Relaxed surfaces of MoZn12 (Im-3)

Miller indices refer to the conventional cell with roughly a = 7.3 Å. A slab's termination, or an adsorbate's site, needn't be the most stable one. Unless it was free, the lattice is the bulk crystal's, which may come from another functional.

A (110) slab (2 Mo and 24 Zn atoms), relaxed in r2SCAN:
26
Lattice="6.3471 0 0 -2.1157 5.9841 0 0 0 24.9468" pbc="T T F"
Zn 5.689 0.465 7.639
Zn 3.766 1.825 8.258
Zn -0.07 2.854 8.369
Zn 1.517 5.099 8.369
Zn 1.553 0.633 8.771
Zn 4.153 4.309 8.771
Mo 2.064 3.029 9.858
Zn -0.008 4.494 10.69
Zn 0.008 1.605 10.824
Zn 2.72 5.442 10.824
Zn 2.697 0.967 11.464
Zn 4.218 3.119 11.464
Zn 1.593 3.362 12.466
Zn -1.593 5.614 12.481
Zn -0.581 2.025 13.483
Zn 2.129 5.857 13.483
Zn 2.108 1.387 14.123
Zn 3.627 3.534 14.123
Zn 0.008 4.482 14.257
Mo -2.064 5.948 15.089
Zn 0.563 2.359 16.175
Zn 2.195 4.667 16.175
Zn 2.186 0.138 16.578
Zn 4.83 3.877 16.578
Zn 4.697 1.167 16.688
Zn 2.774 2.527 17.308

A (110) slab (2 Mo and 24 Zn atoms), relaxed in r2SCAN with the first 12 atoms held:
26
Lattice="6.3471 0 0 -2.1157 5.9841 0 0 0 23.9815" pbc="T T F"
Mo 2.116 2.992 9.882
Zn 0.001 4.487 10.546
Zn 0.001 1.67 10.845
Zn 2.658 5.427 10.845
Zn 2.658 0.94 11.509
Zn 4.231 3.165 11.509
Zn 1.574 3.375 12.472
Zn -1.574 5.601 12.474
Zn -0.542 2.052 13.438
Zn 2.117 5.811 13.438
Zn 2.115 1.322 14.101
Zn 3.69 3.549 14.101
Zn 5.388 0.678 7.434
Zn 3.28 2.169 7.566
Zn -0.041 2.865 8.289
Zn 1.517 5.068 8.289
Zn 1.397 0.624 8.636
Zn 4.109 4.459 8.636
Zn 4.239 1.491 9.658
Zn 0.014 4.478 14.353
Mo -2.096 5.97 15.061
Zn 0.611 2.439 16.067
Zn 2.136 4.595 16.067
Zn 2.17 0.238 16.539
Zn 4.523 1.29 16.46
Zn 4.73 3.859 16.539

A (310) slab (5 Mo and 60 Zn atoms), relaxed in r2SCAN with the first 19 atoms held:
65
Lattice="7.329 0 0 -3.6645 11.5882 0 0 0 24.9801" pbc="T T F"
Zn 2.301 5.928 10.603
Zn 5.028 5.928 10.603
Zn 0 2.022 10.737
Zn 3.664 2.614 11.925
Zn -2.301 10.296 12.059
Zn 2.301 10.296 12.059
Zn 0 6.387 12.192
Zn 1.362 3.908 12.355
Zn 5.967 3.908 12.355
Mo 3.664 0 12.49
Zn -2.302 7.68 12.625
Zn 2.302 7.68 12.625
Zn 3.664 5.201 12.788
Zn 1.364 1.292 12.921
Zn 5.965 1.292 12.921
Zn 0 8.975 13.055
Zn 3.664 9.566 14.243
Zn -1.364 5.661 14.377
Zn 1.364 5.661 14.377
Zn 0 0.508 7.483
Zn 3.663 4.149 7.528
Zn 3.664 6.771 7.556
Zn -1.335 8.211 7.561
Zn 1.332 8.21 7.562
Zn 2.374 1.803 7.701
Zn 4.956 1.805 7.701
Zn -1.376 10.8 7.897
Zn 1.375 10.799 7.899
Mo 3.664 9.453 7.959
Zn 0 2.984 8.124
Zn -1.476 5.441 8.09
Zn 1.472 5.441 8.088
Zn -0.001 7.266 9.599
Zn 2.298 3.374 9.783
Zn 5.03 3.375 9.783
Zn 3.664 11.072 9.947
Zn -2.368 8.551 10.06
Zn 2.368 8.55 10.06
Mo -0.001 4.674 10.166
Zn 2.328 0.734 10.294
Zn 5.004 0.735 10.296
Zn 0.001 9.827 10.399
Zn 3.664 1.761 14.581
Zn -1.34 10.853 14.684
Zn 1.337 10.854 14.686
Mo 3.665 6.915 14.814
Zn 1.296 3.038 14.92
Zn 6.032 3.037 14.921
Zn 0 0.516 15.033
Zn -1.365 8.214 15.197
Zn 1.367 8.214 15.198
Zn 3.666 4.322 15.381
Zn 2.193 6.147 16.893
Zn 5.14 6.147 16.89
Zn 3.665 8.604 16.856
Mo 0 2.135 17.021
Zn 2.289 0.789 17.081
Zn 5.041 0.789 17.083
Zn -1.291 9.784 17.279
Zn 1.291 9.785 17.279
Zn 2.332 3.378 17.418
Zn 4.999 3.378 17.419
Zn 0.001 4.817 17.424
Zn 0.002 7.439 17.453
Zn 3.664 11.08 17.498

A (100) slab (3 Mo and 36 Zn atoms), relaxed in r2SCAN:
39
Lattice="7.329 0 0 0 7.329 0 0 0 24.6364" pbc="T T F"
Zn 0 1.31 7.448
Zn 1.308 3.664 7.378
Zn 6.021 3.664 7.378
Zn 0 6.019 7.448
Zn 2.37 1.358 8.408
Zn 4.959 1.358 8.408
Zn 2.37 5.971 8.408
Zn 4.959 5.971 8.408
Mo 3.664 3.664 8.592
Zn 1.388 3.664 10.028
Zn 5.941 3.664 10.028
Zn 0 1.393 10.099
Zn 0 5.936 10.099
Zn 2.312 0 10.908
Zn 5.017 0 10.908
Zn 3.664 2.318 10.893
Zn 3.664 5.011 10.893
Mo 0 0 12.318
Zn 1.38 2.306 12.318
Zn 5.949 2.306 12.318
Zn 1.38 5.023 12.318
Zn 5.949 5.023 12.318
Zn 2.312 0 13.728
Zn 5.017 0 13.728
Zn 3.664 2.318 13.744
Zn 3.664 5.011 13.744
Zn 0 1.393 14.537
Zn 0 5.936 14.537
Zn 1.388 3.664 14.609
Zn 5.941 3.664 14.609
Mo 3.664 3.664 16.044
Zn 2.37 1.358 16.228
Zn 4.959 1.358 16.228
Zn 2.37 5.971 16.228
Zn 4.959 5.971 16.228
Zn 0 1.31 17.189
Zn 0 6.019 17.189
Zn 1.308 3.664 17.259
Zn 6.021 3.664 17.259

A (211) slab (4 Mo and 48 Zn atoms), relaxed in r2SCAN with the first 20 atoms held:
52
Lattice="6.3471 0 0 0 10.3648 0 0 0 26.547" pbc="T T F"
Zn 4.773 9.401 11.22
Zn 0.542 7.773 11.394
Zn 4.232 6.809 11.604
Mo 0 5.182 11.777
Zn 2.115 3.555 11.951
Zn 5.805 2.592 12.161
Zn 1.574 0.963 12.335
Zn 2.658 8.738 12.718
Zn 2.115 6.146 13.1
Zn 4.231 0.664 13.274
Zn 4.232 4.519 13.273
Zn 0.001 9.401 13.447
Zn 5.805 6.809 13.829
Zn 0.542 4.219 14.212
Zn 2.658 2.59 14.386
Zn 0.001 1.627 14.597
Mo 2.116 0 14.77
Zn 4.231 8.738 14.943
Zn 1.574 7.775 15.153
Zn 3.69 6.146 15.327
Zn 6.202 0.478 7.587
Zn 1.913 9.267 7.753
Zn 1.378 6.653 7.956
Zn 5.805 8.359 8.086
Zn 2.684 4.379 8.314
Zn 4.452 2.479 8.379
Zn 1.993 1.635 8.562
Mo 4.058 10.319 8.858
Zn 3.555 7.694 9.053
Zn 5.682 6.153 9.382
Zn 0.55 3.601 9.606
Zn 6.227 0.931 10.196
Zn 2.109 5.893 10.347
Zn 4.307 4.167 10.423
Zn 2.008 9.624 10.365
Zn 3.58 1.64 10.836
Zn 4.883 3.543 15.711
Zn 4.156 1.015 16.124
Zn 0.107 5.923 16.182
Zn 0.006 9.654 16.2
Zn 2.236 4.252 16.351
Zn 1.565 1.582 16.941
Zn 2.781 9.394 17.165
Zn 4.908 7.853 17.494
Mo 4.405 5.228 17.689
Zn 0.122 3.547 17.986
Zn 5.778 0.803 18.233
Zn 4.01 2.703 18.168
Zn 2.658 7.188 18.462
Zn 0.737 8.894 18.591
Zn 0.202 6.28 18.795
Zn 2.26 4.704 18.96
